Relaxed surfaces of PbSe (Cmcm)

Miller indices refer to the conventional cell with roughly a = 4.3 Å, b = 12.3 Å, c = 4.5 Å. A slab's termination, or an adsorbate's site, needn't be the most stable one. Unless it was free, the lattice is the bulk crystal's, which may come from another functional.

A (010) slab (6 Pb and 6 Se atoms), relaxed in r2SCAN+rVV10 with the first 4 atoms held:
12
Lattice="4.2449 0 0 0 4.4464 0 0 0 29.1316" pbc="T T F"
Pb 2.122 3.335 13.114
Se 0 1.112 13.183
Se 2.122 3.335 15.949
Pb 0 1.112 16.018
Pb 0 3.335 7.117
Se 2.122 1.112 7.223
Se 0 3.335 9.904
Pb 2.122 1.112 10.018
Pb 0 3.335 19.114
Se 2.122 1.112 19.228
Se 0 3.335 21.909
Pb 2.122 1.112 22.014

A (010) slab (8 Pb and 8 Se atoms), relaxed in r2SCAN+rVV10 with the first 4 atoms held:
16
Lattice="4.2449 0 0 0 4.4464 0 0 0 35.0355" pbc="T T F"
Se 2.122 3.335 15.949
Pb 0 1.112 16.018
Pb 0 3.335 19.018
Se 2.122 1.112 19.087
Pb 0 3.335 7.143
Se 2.122 1.112 7.249
Se 0 3.335 9.928
Pb 2.122 1.112 10.045
Pb 2.122 3.335 13.132
Se 0 1.112 13.217
Se 0 3.335 21.818
Pb 2.122 1.112 21.904
Pb 2.122 3.335 24.991
Se 0 1.112 25.107
Se 2.122 3.335 27.786
Pb 0 1.112 27.892
